Relaxed structures from a DFT study of a Si dangling bond (backed by three N) near the interface of Si3N4 on the polar faces of Al0.25Ga0.75N

They can include metastable forms and reference structures, such as a clean host or a free molecule. Learned potentials proposed many of the starting structures, and made any amorphous part.

A periodic cell (Al20Ga55H20N146Si50, charge +1), relaxed in HSE06:
291
Lattice="11.4786 0 0 -0.4415 11.4701 0 -0.3003 -0.2072 23.7841" pbc="T T T"
H 7.304 10.306 0.019
N 10.193 1.205 0.464
N 0.038 6.639 0.526
N 9.169 4.415 0.677
N 6.987 1.983 0.788
N 3.826 2.719 0.829
N 0.747 3.527 0.832
N 6.085 5.029 0.766
N 2.122 8.905 0.847
N 10.563 9.686 0.83
N 4.301 11.081 0.771
N 1.633 0.42 0.945
N 3.097 5.811 0.947
N 8.302 7.374 0.925
N 5.242 8.046 0.917
N 7.471 10.422 1.005
Ga 8.735 2.5 1.251
Ga 10.138 7.866 1.343
Al 9.251 10.972 1.325
Ga 6.538 0.278 1.425
Ga 3.356 0.898 1.442
Al 0.404 1.68 1.357
Ga 5.684 3.19 1.403
Ga 10.949 4.874 1.399
Ga 1.79 7.056 1.38
Al 0.839 10.196 1.429
Ga 2.578 4.102 1.461
Ga 7.828 5.576 1.453
Al 4.757 6.273 1.459
Ga 3.899 9.333 1.502
Ga 6.983 8.635 1.555
N 9.226 10.941 3.237
N 0.356 1.759 3.269
N 8.79 2.518 3.25
N 10.962 4.85 3.306
N 10.101 7.844 3.295
N 0.861 10.081 3.332
N 6.526 0.208 3.368
N 3.491 0.958 3.383
N 5.66 3.323 3.355
N 2.573 4.059 3.403
N 7.823 5.549 3.369
N 4.822 6.33 3.375
N 1.731 7.115 3.37
N 3.896 9.324 3.423
N 6.947 8.616 3.457
Ga 1.685 0.45 3.924
Ga 10.098 1.245 3.944
Ga 6.996 2.014 3.933
Al 3.039 5.832 3.928
Ga 10.547 9.651 3.936
Ga 3.901 2.758 3.991
Ga 0.802 3.523 3.967
Ga 9.201 4.289 3.955
Al 6.085 5.057 3.978
Ga -0.034 6.61 3.996
Ga 8.329 7.344 3.984
Al 5.213 8.081 4.019
Al 2.138 8.857 4.001
Ga 7.452 10.438 3.974
Ga 4.344 11.147 4.038
N 1.694 0.463 5.893
N 10.097 1.229 5.894
N 6.988 1.959 5.901
N 3.894 2.752 5.93
N 0.774 3.545 5.919
N 9.252 4.301 5.901
N 6.106 5.043 5.861
N 2.998 5.844 5.851
N -0.032 6.56 5.943
N 8.335 7.361 5.916
N 5.192 8.13 5.896
N 2.163 8.853 5.9
N 10.536 9.652 5.884
N 7.423 10.456 5.923
N 4.368 11.131 5.986
Al 6.548 0.214 6.533
Ga 8.762 2.499 6.514
Ga 5.668 3.259 6.534
Ga 2.568 4.052 6.523
Al 10.983 4.802 6.525
Ga 7.873 5.558 6.499
Ga 4.773 6.321 6.518
Al 1.722 7.095 6.493
Ga 10.113 7.875 6.536
Ga 6.975 8.645 6.507
Al 3.895 9.365 6.525
Ga 0.832 10.148 6.55
Ga 9.211 10.918 6.544
Ga 3.453 0.965 6.565
Ga 0.385 1.739 6.559
N 6.538 0.215 8.437
N 10.992 4.79 8.421
N 7.828 5.553 8.435
N 1.726 7.095 8.383
N 3.923 9.328 8.415
N 3.424 1 8.527
N 0.418 1.7 8.529
N 8.758 2.501 8.455
N 5.633 3.282 8.491
N 2.612 4.007 8.483
N 4.827 6.314 8.476
N 10.106 7.91 8.477
N 6.947 8.625 8.45
N 0.848 10.192 8.523
N 9.213 10.915 8.495
Ga 9.199 4.309 9.028
Al 6.107 5.032 9.048
Ga -0.038 6.602 9.024
Ga 8.314 7.358 9.016
Al 5.224 8.088 9.028
Ga 10.089 1.236 9.107
Ga 6.982 1.997 9.09
Al 3.899 2.757 9.1
Ga 0.844 3.515 9.128
Ga 3.022 5.814 9.088
Ga 2.155 8.857 9.108
Ga 7.428 10.407 9.082
Ga 4.312 11.133 9.062
Al 1.72 0.454 9.168
Ga 10.561 9.693 9.186
N 6.129 4.998 10.943
N 8.343 7.379 10.927
N 5.213 8.082 10.919
N 3.904 2.763 11.001
N 9.195 4.31 10.954
N 2.966 5.841 11.036
N -0.018 6.641 10.95
N 7.433 10.407 11.047
N 4.266 11.045 11.005
N 1.693 0.454 11.098
N 10.071 1.294 11.053
N 7.04 1.976 11.063
N 0.821 3.497 11.127
N 2.179 8.805 11.079
N 10.559 9.754 11.209
Ga 10.968 4.864 11.517
Ga 6.468 0.162 11.587
Al 0.355 1.71 11.646
Al 8.787 2.575 11.575
Ga 5.672 3.226 11.62
Ga 7.86 5.616 11.575
Ga 4.783 6.268 11.552
Ga 10.098 7.9 11.596
Ga 6.983 8.594 11.562
Al 3.928 9.262 11.597
Ga 3.484 0.966 11.699
Al 1.671 7.07 11.67
Ga 9.134 11.025 11.743
Ga 2.606 4.057 11.773
Ga 0.943 10.116 11.857
H 0.233 1.516 13.227
H 3.766 1.133 13.292
N 6.095 0.001 13.421
N 8.939 2.943 13.385
N 10.794 5.198 13.45
N 8.074 5.765 13.495
N 5.012 6.095 13.453
N 1.39 7.151 13.548
N 9.986 7.813 13.494
N 6.975 8.276 13.456
N 4.055 8.679 13.559
N 5.574 3.131 13.726
N 2.957 4.271 13.653
N 9.017 0.004 13.81
N 1.573 9.827 13.817
H 6.545 3.377 13.943
H -0.016 4.535 13.864
Si 9.15 4.563 13.922
H 4.264 9.614 13.942
Si 8.39 7.405 13.995
Si 5.485 7.604 14.035
Si -0.219 6.838 14.098
Si 4.559 4.641 14.207
H 0.453 2.652 14.291
Si 2.38 8.343 14.31
Si 5.59 1.339 14.429
H 9.314 10.979 14.355
Si 6.953 11.19 14.485
Si 8.832 1.721 14.564
N 0.56 3.387 15.002
N 7.25 1.383 15.145
Si 2.181 3.9 15.111
Si 0.896 10.601 15.107
N 1.52 0.803 15.376
N 10.672 10.646 15.537
N 9.207 4.32 15.594
N 3.367 2.738 15.705
N 8.459 7.852 15.712
N 4.65 0.465 15.765
N 10.095 1.84 15.768
N 5.688 7.64 15.755
N 6.586 10.178 15.792
N 4.715 4.824 15.945
N -0.387 6.793 15.862
Si 10.621 3.46 16.005
N 2.804 8.046 16.011
Si -0.102 0.808 16.127
Si 3.018 1.177 16.137
H 9.048 5.114 16.194
N 1.961 5.255 16.241
Si 7.025 8.588 16.275
Si 9.815 7.607 16.721
Si 4.37 7.93 16.741
Si 4.531 3.334 16.834
N 1.285 10.029 16.753
Si 5.259 10.867 16.764
H 6.399 2.037 16.909
Si 3.455 5.389 17.045
Si 0.512 5.761 16.978
Si -0.362 10.206 17.153
N 11.079 4.228 17.447
Si 2.512 9.167 17.439
N 4.245 9.573 17.38
N 5.687 2.351 17.574
N 2.584 1.358 17.784
N 10.303 8.913 17.79
N -0.153 0.316 17.861
N 9.405 6.444 17.928
N 4.075 6.695 17.949
N 6.835 0.113 18.026
N 7.076 8.736 18.006
N 3.496 4.005 18.057
H 2.035 0.618 18.193
N 0.635 6.761 18.416
H 8.771 2.162 18.461
Si 7.359 10.358 18.72
Si 2.659 2.735 18.785
Si 10.133 3.874 18.884
Si 8.174 6.05 18.927
Si 5.896 1.274 18.998
N 9.651 2.221 18.964
N 8.352 4.443 19.222
Si 10.643 6.541 19.238
N 2.11 8.855 19.184
Si 10.359 0.688 19.273
N 8.963 10.675 19.345
Si 10.092 9.308 19.48
Si 6.452 8.16 19.562
Si 4.267 6.279 19.668
N 4.961 -0.054 19.804
N 1.274 3.038 19.809
Si 1.627 7.276 19.782
N 10.94 4.993 19.92
N 3.78 2.306 19.988
N 5.419 4.909 20.019
N 2.565 5.861 20.127
N 9.854 7.767 20.148
N 4.867 7.934 20.125
N 6.375 2.488 20.212
N 7.431 6.891 20.152
N 6.626 9.767 20.164
Si 7.067 4.048 20.311
N 2.119 0.322 20.354
N -0.044 9.879 20.443
Si 1.706 10.07 20.423
Si 1.137 4.661 20.477
Si 4.867 3.372 20.609
Si 3.752 0.74 20.653
Si 4.755 9.762 20.654
Si 1.113 1.604 20.902
N 10.973 0.939 20.991
H -0.403 10.692 20.96
H 0.15 8.229 21.325
N 0.67 7.352 21.359
Si 8.71 7.412 21.381
N 3.123 9.898 21.519
Si 7.238 10.128 21.764
N 8.354 0.301 22.011
N 7.338 4.33 22.031
N 0.765 4.833 22.179
N 9.536 6.041 22.208
N 8.196 8.785 22.174
N 5.515 10.164 22.244
H 7.555 0.85 22.346
N 4.054 0.947 22.327
N 4.496 3.651 22.263
Si 9.8 1.262 22.384
N 1.657 2.307 22.383
N 10.1 3.044 22.373
H 5.457 6.138 22.386
Si -0.167 6.242 22.502
Si 8.947 4.403 22.698
Si 5.749 4.751 22.804
Si 4.038 10.84 22.813
Si 3.41 2.417 22.897
Si 0.36 3.353 22.898
H 1.895 8.692 23.612
H 10.226 9.469 23.592
H 7.935 7.316 23.703
H 4.969 7.888 23.682

A periodic cell (Al20Ga55H20N146Si50, net moment 1 μB), relaxed in HSE06:
291
Lattice="11.4786 0 0 -0.4415 11.4701 0 -0.3003 -0.2072 23.7841" pbc="T T T"
H 7.3 10.315 0.019
N 10.198 1.204 0.471
N 0.043 6.634 0.535
N 9.174 4.412 0.677
N 6.992 1.983 0.799
N 3.832 2.717 0.83
N 0.752 3.525 0.833
N 6.091 5.029 0.764
N 2.124 8.902 0.846
N 10.564 9.684 0.828
N 4.306 11.078 0.768
N 8.306 7.374 0.921
N 5.245 8.044 0.915
N 1.637 0.418 0.956
N 3.101 5.809 0.962
N 7.472 10.423 1.007
Ga 8.744 2.5 1.241
Ga 10.142 7.86 1.334
Al 9.253 10.972 1.318
Ga 6.539 0.276 1.42
Ga 3.364 0.895 1.433
Al 0.406 1.681 1.354
Ga 5.687 3.193 1.395
Ga 10.953 4.874 1.393
Ga 7.834 5.575 1.442
Ga 1.79 7.053 1.375
Al 0.84 10.192 1.423
Ga 2.58 4.097 1.456
Al 4.765 6.27 1.454
Ga 6.989 8.633 1.545
Ga 3.902 9.332 1.495
N 9.228 10.939 3.236
N 0.358 1.758 3.271
N 8.793 2.517 3.251
N 10.964 4.848 3.306
N 10.103 7.843 3.294
N 0.862 10.077 3.33
N 6.528 0.206 3.369
N 3.495 0.956 3.381
N 5.662 3.323 3.355
N 2.576 4.056 3.403
N 7.827 5.548 3.365
N 4.827 6.33 3.374
N 1.734 7.114 3.371
N 3.898 9.323 3.42
N 6.949 8.615 3.452
Ga 1.688 0.449 3.914
Ga 10.099 1.244 3.94
Ga 6.999 2.014 3.925
Ga 9.204 4.288 3.949
Al 3.042 5.83 3.919
Ga 10.547 9.649 3.931
Ga 3.904 2.756 3.987
Ga 0.803 3.522 3.963
Al 6.089 5.057 3.974
Ga -0.033 6.609 3.992
Ga 8.331 7.343 3.978
Al 5.216 8.08 4.014
Al 2.14 8.855 3.997
Ga 7.454 10.436 3.969
Ga 4.346 11.145 4.034
N 3 5.843 5.847
N 1.695 0.461 5.889
N 10.098 1.228 5.893
N 6.989 1.958 5.899
N 3.895 2.751 5.929
N 0.775 3.544 5.918
N 9.252 4.3 5.899
N 6.108 5.043 5.859
N -0.031 6.559 5.942
N 8.336 7.36 5.913
N 5.193 8.129 5.893
N 2.165 8.852 5.898
N 10.536 9.651 5.882
N 7.423 10.455 5.921
N 4.369 11.13 5.984
Al 6.548 0.213 6.53
Ga 8.762 2.498 6.511
Ga 5.669 3.258 6.531
Ga 2.57 4.052 6.52
Al 10.983 4.801 6.522
Ga 7.874 5.557 6.497
Ga 4.774 6.32 6.514
Al 1.723 7.094 6.49
Ga 10.114 7.874 6.533
Ga 6.976 8.644 6.504
Al 3.895 9.365 6.523
Ga 0.832 10.147 6.546
Ga 9.211 10.917 6.542
Ga 3.453 0.964 6.562
Ga 0.386 1.738 6.555
N 6.537 0.215 8.435
N 10.992 4.789 8.418
N 7.827 5.552 8.432
N 1.727 7.094 8.38
N 6.946 8.625 8.448
N 3.923 9.328 8.413
N 3.424 1 8.524
N 0.417 1.7 8.526
N 8.758 2.501 8.453
N 5.632 3.283 8.489
N 2.611 4.007 8.481
N 4.827 6.314 8.474
N 10.106 7.909 8.474
N 0.846 10.19 8.519
N 9.212 10.913 8.494
Ga 9.199 4.309 9.028
Al 6.106 5.032 9.05
Ga -0.038 6.602 9.024
Ga 8.314 7.358 9.015
Al 5.223 8.088 9.028
Ga 10.088 1.234 9.107
Ga 6.981 1.998 9.09
Al 3.898 2.757 9.101
Ga 0.844 3.515 9.129
Ga 3.022 5.814 9.089
Ga 2.154 8.856 9.108
Ga 7.427 10.408 9.084
Ga 4.311 11.133 9.063
Al 1.718 0.453 9.166
Ga 10.56 9.692 9.19
N 6.127 4.998 10.944
N -0.019 6.64 10.948
N 8.342 7.379 10.923
N 5.21 8.083 10.916
N 3.902 2.764 11.001
N 9.195 4.311 10.951
N 2.964 5.84 11.037
N 7.43 10.409 11.048
N 4.265 11.045 11.004
N 1.686 0.45 11.089
N 10.068 1.294 11.051
N 7.037 1.979 11.061
N 0.819 3.496 11.126
N 2.177 8.805 11.076
N 10.556 9.753 11.209
Ga 10.967 4.864 11.525
Ga 6.465 0.166 11.593
Al 0.353 1.707 11.645
Al 8.786 2.577 11.576
Ga 5.668 3.227 11.628
Ga 7.86 5.618 11.58
Ga 4.782 6.269 11.557
Ga 10.097 7.898 11.602
Ga 6.982 8.593 11.563
Al 3.925 9.262 11.6
Ga 3.475 0.965 11.703
Al 1.668 7.071 11.675
Ga 2.603 4.056 11.781
Ga 9.13 11.025 11.753
Ga 0.942 10.116 11.865
H 0.236 1.508 13.224
H 3.709 1.12 13.286
N 6.096 0.023 13.426
N 8.941 2.944 13.382
N 10.795 5.197 13.453
N 8.075 5.766 13.494
N 5.008 6.1 13.454
N 1.386 7.155 13.548
N 9.985 7.81 13.494
N 6.973 8.273 13.45
N 4.053 8.684 13.554
N 5.57 3.137 13.732
N 2.947 4.278 13.659
N 9.019 0.004 13.808
N 1.57 9.832 13.815
H 6.54 3.391 13.946
H -0.019 4.534 13.876
Si 9.15 4.564 13.928
H 4.26 9.617 13.945
Si 8.39 7.408 14.005
Si 5.484 7.61 14.041
Si -0.221 6.839 14.114
Si 4.547 4.65 14.215
H 0.45 2.651 14.305
Si 2.378 8.346 14.314
H 9.317 10.982 14.36
Si 5.609 1.352 14.455
Si 6.955 11.193 14.49
Si 8.841 1.726 14.566
N 0.554 3.39 15.009
Si 2.173 3.907 15.126
Si 0.898 10.606 15.111
N 7.262 1.389 15.151
N 1.528 0.808 15.38
N 10.674 10.656 15.531
N 9.201 4.316 15.594
N 3.368 2.746 15.708
N 8.459 7.857 15.711
N 4.66 0.477 15.77
N 10.101 1.84 15.764
N 5.684 7.653 15.753
N 6.584 10.18 15.788
N 4.697 4.839 15.947
N -0.392 6.791 15.866
Si 10.615 3.462 16.023
N 2.804 8.05 16.005
Si -0.096 0.813 16.134
Si 3.025 1.185 16.144
H 9.03 5.103 16.204
N 1.941 5.256 16.255
Si 7.029 8.588 16.289
Si 9.8 7.588 16.745
Si 4.369 7.933 16.746
N 1.281 10.026 16.749
Si 4.531 3.349 16.842
Si 5.267 10.87 16.776
H 6.41 2.059 16.924
Si 0.485 5.755 17.005
Si 3.435 5.399 17.055
Si -0.369 10.205 17.151
Si 2.506 9.164 17.445
N 4.239 9.579 17.376
N 11.06 4.22 17.465
N 5.686 2.364 17.579
N 2.59 1.363 17.789
N 10.295 8.92 17.788
N -0.148 0.321 17.859
N 9.39 6.44 17.94
N 4.048 6.708 17.95
N 6.841 0.125 18.032
N 7.078 8.771 18.005
N 3.494 4.012 18.061
H 2.033 0.626 18.192
N 0.594 6.75 18.44
H 8.735 2.149 18.521
Si 7.91 6.019 18.656
Si 7.364 10.365 18.731
Si 2.671 2.737 18.796
Si 10.053 3.899 18.898
Si 5.902 1.287 19.008
N 9.641 2.218 18.974
N 8.342 4.446 19.19
Si 10.557 6.519 19.227
N 2.104 8.849 19.182
Si 10.359 0.693 19.273
N 8.973 10.679 19.352
Si 10.105 9.305 19.487
Si 6.497 8.122 19.564
Si 4.267 6.287 19.668
N 4.979 -0.056 19.81
N 1.296 3.037 19.822
Si 1.596 7.27 19.785
N 10.919 4.983 19.931
N 3.808 2.301 19.983
N 5.417 4.914 20.029
N 2.556 5.866 20.122
N 7.495 6.872 20.13
N 4.889 7.931 20.116
N 6.393 2.495 20.221
N 9.893 7.782 20.171
N 6.638 9.754 20.169
Si 7.095 4.068 20.291
N 2.136 0.324 20.358
N -0.029 9.896 20.437
Si 1.717 10.068 20.421
Si 1.118 4.664 20.464
Si 4.889 3.374 20.612
Si 4.784 9.746 20.649
Si 3.769 0.737 20.654
Si 1.126 1.606 20.903
N 10.985 0.943 20.994
H -0.385 10.709 20.951
Si 8.699 7.388 21.334
H 0.147 8.227 21.35
N 0.693 7.368 21.4
N 3.14 9.895 21.515
Si 7.262 10.1 21.766
N 8.37 0.286 22.015
N 7.346 4.33 22.031
N 0.77 4.832 22.179
N 9.546 6.037 22.219
N 8.21 8.761 22.183
H 7.564 0.836 22.328
N 4.065 0.944 22.331
N 4.507 3.647 22.269
N 5.531 10.154 22.252
Si 9.809 1.26 22.374
N 1.665 2.301 22.392
N 10.106 3.039 22.382
H 5.461 6.143 22.394
Si -0.166 6.243 22.495
Si 8.956 4.41 22.687
Si 5.762 4.753 22.792
Si 4.051 10.831 22.802
Si 3.419 2.415 22.893
Si 0.366 3.352 22.894
H 1.892 8.683 23.61
H 10.213 9.459 23.59
H 7.952 7.328 23.696
H 4.975 7.888 23.68

A periodic cell (Al20Ga55H20N146Si50, charge -1), relaxed in HSE06:
291
Lattice="11.4786 0 0 -0.4415 11.4701 0 -0.3003 -0.2072 23.7841" pbc="T T T"
H 7.316 10.312 0.019
N 10.2 1.201 0.475
N 0.053 6.63 0.551
N 9.178 4.409 0.681
N 6.994 1.983 0.815
N 3.833 2.711 0.835
N 0.755 3.523 0.835
N 6.094 5.028 0.767
N 2.128 8.899 0.847
N 10.567 9.68 0.832
N 4.311 11.071 0.762
N 8.309 7.371 0.925
N 5.249 8.041 0.916
N 1.639 0.415 0.968
N 3.105 5.805 0.979
N 7.475 10.422 1.009
Ga 8.751 2.499 1.232
Al 0.406 1.68 1.349
Ga 10.146 7.855 1.33
Al 9.255 10.97 1.314
Ga 6.54 0.272 1.411
Ga 3.371 0.888 1.425
Ga 5.688 3.195 1.391
Ga 10.955 4.873 1.389
Ga 7.837 5.57 1.439
Ga 1.792 7.051 1.378
Al 0.84 10.186 1.418
Ga 2.58 4.09 1.453
Al 4.772 6.266 1.452
Ga 6.993 8.634 1.54
Ga 3.906 9.33 1.489
N 9.23 10.938 3.237
N 0.359 1.757 3.271
N 8.795 2.516 3.252
N 10.966 4.846 3.308
N 10.104 7.84 3.296
N 0.862 10.073 3.33
N 6.528 0.203 3.367
N 3.497 0.953 3.38
N 5.662 3.323 3.357
N 2.576 4.052 3.405
N 7.828 5.547 3.368
N 4.831 6.329 3.377
N 1.735 7.113 3.378
N 3.899 9.321 3.419
N 6.95 8.614 3.452
Ga 1.688 0.446 3.906
Ga 10.099 1.243 3.937
Ga 6.999 2.013 3.916
Ga 9.205 4.286 3.946
Al 3.044 5.828 3.913
Ga 10.547 9.646 3.927
Ga 3.905 2.753 3.983
Ga 0.804 3.521 3.961
Al 6.091 5.055 3.972
Ga -0.032 6.606 3.99
Ga 8.332 7.341 3.974
Al 5.218 8.079 4.011
Al 2.141 8.854 3.996
Ga 7.455 10.436 3.964
Ga 4.348 11.143 4.03
N 2.999 5.842 5.845
N 1.694 0.46 5.886
N 10.097 1.227 5.893
N 6.987 1.957 5.896
N 3.894 2.749 5.928
N 0.774 3.543 5.918
N 9.252 4.3 5.899
N 6.107 5.042 5.859
N -0.032 6.558 5.942
N 8.335 7.36 5.913
N 5.192 8.129 5.892
N 2.164 8.852 5.898
N 10.535 9.65 5.881
N 7.422 10.455 5.919
N 4.369 11.129 5.983
Al 6.548 0.213 6.528
Ga 8.76 2.498 6.508
Ga 5.668 3.257 6.529
Ga 2.569 4.051 6.518
Al 10.982 4.8 6.521
Ga 7.873 5.557 6.495
Ga 4.773 6.319 6.512
Al 1.722 7.093 6.487
Ga 10.113 7.873 6.532
Ga 6.975 8.645 6.502
Al 3.894 9.365 6.521
Ga 0.831 10.146 6.544
Ga 9.21 10.916 6.541
Ga 3.452 0.963 6.559
Ga 0.385 1.737 6.553
N 6.535 0.217 8.433
N 10.989 4.789 8.416
N 7.824 5.552 8.431
N 1.724 7.094 8.378
N 6.943 8.627 8.446
N 3.92 9.329 8.411
N 3.421 1 8.522
N 0.414 1.7 8.523
N 8.755 2.501 8.451
N 5.628 3.284 8.487
N 2.608 4.007 8.48
N 4.824 6.314 8.472
N 10.104 7.91 8.472
N 0.843 10.189 8.516
N 9.208 10.913 8.492
Ga 9.197 4.31 9.027
Ga -0.041 6.601 9.024
Ga 8.311 7.359 9.014
Al 5.219 8.089 9.027
Ga 10.084 1.234 9.107
Ga 6.977 2 9.091
Al 3.895 2.758 9.103
Ga 0.84 3.515 9.13
Al 6.103 5.032 9.051
Ga 3.019 5.814 9.091
Ga 2.151 8.857 9.109
Ga 7.423 10.409 9.086
Ga 4.308 11.133 9.064
Al 1.714 0.452 9.163
Ga 10.556 9.693 9.192
N 9.191 4.314 10.948
N 6.122 5 10.944
N -0.022 6.639 10.946
N 8.338 7.381 10.919
N 5.205 8.085 10.911
N 10.062 1.294 11.048
N 3.898 2.765 11.001
N 2.958 5.842 11.036
N 7.424 10.412 11.048
N 4.261 11.047 11.002
N 1.678 0.449 11.08
N 7.032 1.984 11.059
N 0.813 3.495 11.125
N 2.172 8.806 11.074
N 10.551 9.755 11.208
Ga 10.963 4.865 11.533
Ga 6.458 0.171 11.597
Al 0.348 1.705 11.643
Al 8.782 2.58 11.576
Ga 5.662 3.23 11.637
Ga 7.857 5.621 11.584
Ga 4.777 6.272 11.561
Ga 10.093 7.897 11.604
Ga 6.977 8.593 11.564
Al 3.921 9.264 11.603
Ga 3.465 0.964 11.705
Al 1.662 7.072 11.68
Ga 2.597 4.057 11.787
Ga 9.124 11.028 11.763
Ga 0.937 10.117 11.873
H 0.235 1.497 13.219
H 3.663 1.111 13.281
N 6.091 0.044 13.427
N 8.941 2.947 13.378
N 6.968 8.272 13.442
N 10.79 5.2 13.456
N 8.072 5.769 13.492
N 4.997 6.108 13.454
N 1.377 7.163 13.546
N 9.98 7.811 13.489
N 4.047 8.693 13.546
N 5.561 3.146 13.737
N 2.932 4.283 13.66
N 9.016 0.006 13.805
N 1.562 9.839 13.812
H -0.028 4.534 13.886
Si 9.145 4.567 13.933
H 4.252 9.622 13.946
H 6.529 3.408 13.952
Si 8.385 7.414 14.011
Si 5.479 7.618 14.046
Si -0.228 6.843 14.126
Si 4.53 4.661 14.222
H 0.438 2.645 14.316
Si 2.372 8.352 14.314
H 9.312 10.987 14.364
Si 5.616 1.364 14.475
Si 6.949 11.199 14.493
Si 8.842 1.733 14.569
N 0.541 3.392 15.011
Si 2.159 3.91 15.133
Si 0.896 10.611 15.117
N 7.267 1.398 15.154
N 1.53 0.812 15.385
N 10.672 10.663 15.532
N 9.187 4.311 15.594
N 3.364 2.753 15.71
N 5.679 7.668 15.749
N 8.458 7.87 15.702
N 4.663 0.486 15.777
N 10.1 1.841 15.763
N 6.574 10.184 15.779
N 4.668 4.854 15.945
N -0.407 6.795 15.87
Si 10.603 3.464 16.035
N 2.802 8.058 15.994
Si -0.095 0.817 16.142
Si 3.027 1.192 16.152
H 8.982 5.078 16.223
N 1.912 5.255 16.256
Si 7.033 8.591 16.301
Si 4.366 7.93 16.748
N 1.278 10.026 16.749
Si 4.525 3.366 16.849
Si 9.778 7.578 16.768
Si 5.274 10.872 16.79
H 6.412 2.083 16.939
Si 0.455 5.754 17.02
Si 3.403 5.406 17.058
Si -0.375 10.206 17.155
Si 2.503 9.161 17.448
N 4.235 9.582 17.374
N 11.039 4.221 17.473
N 5.677 2.378 17.584
N 2.593 1.367 17.795
N 10.288 8.928 17.792
N -0.148 0.329 17.86
N 3.989 6.721 17.944
N 6.846 0.142 18.041
N 9.351 6.442 17.951
N 7.112 8.828 17.993
N 3.482 4.018 18.063
H 2.035 0.63 18.198
N 0.564 6.744 18.452
H 8.7 2.146 18.584
Si 7.738 6.05 18.557
Si 2.674 2.741 18.808
Si 7.367 10.377 18.752
Si 9.988 3.926 18.903
Si 5.908 1.3 19.018
N 9.629 2.225 18.982
N 8.307 4.457 19.157
Si 10.502 6.515 19.224
N 2.095 8.845 19.179
Si 10.356 0.706 19.277
N 8.981 10.694 19.369
Si 6.54 8.032 19.502
Si 10.108 9.31 19.496
Si 4.271 6.291 19.655
N 4.998 -0.056 19.816
N 1.3 3.038 19.829
Si 1.578 7.265 19.782
N 10.895 4.983 19.939
N 3.812 2.3 19.992
N 5.397 4.915 20.053
N 2.544 5.866 20.116
N 4.905 7.923 20.086
N 6.397 2.508 20.232
N 7.533 6.856 20.217
N 9.913 7.795 20.188
N 6.652 9.712 20.171
Si 7.095 4.105 20.276
N 2.147 0.322 20.363
N -0.018 9.906 20.439
Si 1.725 10.063 20.421
Si 1.101 4.67 20.452
Si 4.897 3.37 20.625
Si 4.827 9.712 20.635
Si 3.782 0.73 20.654
Si 1.135 1.606 20.904
N 10.994 0.951 20.999
H -0.373 10.718 20.953
N 0.705 7.376 21.423
Si 8.71 7.407 21.351
H 0.146 8.226 21.366
N 3.159 9.885 21.505
Si 7.285 10.089 21.756
N 8.373 0.296 22.002
N 7.348 4.335 22.037
N 0.774 4.83 22.179
N 9.563 6.045 22.249
N 8.273 8.799 22.225
N 4.071 0.934 22.336
H 7.556 0.859 22.251
N 4.514 3.637 22.286
N 5.549 10.14 22.255
Si 9.809 1.265 22.361
N 1.67 2.295 22.4
N 10.108 3.04 22.391
H 5.447 6.146 22.409
Si -0.158 6.243 22.497
Si 8.96 4.422 22.682
Si 5.767 4.756 22.787
Si 4.066 10.817 22.786
Si 3.425 2.407 22.893
Si 0.369 3.352 22.89
H 1.892 8.674 23.61
H 10.187 9.448 23.594
H 7.961 7.328 23.7
H 4.98 7.885 23.681
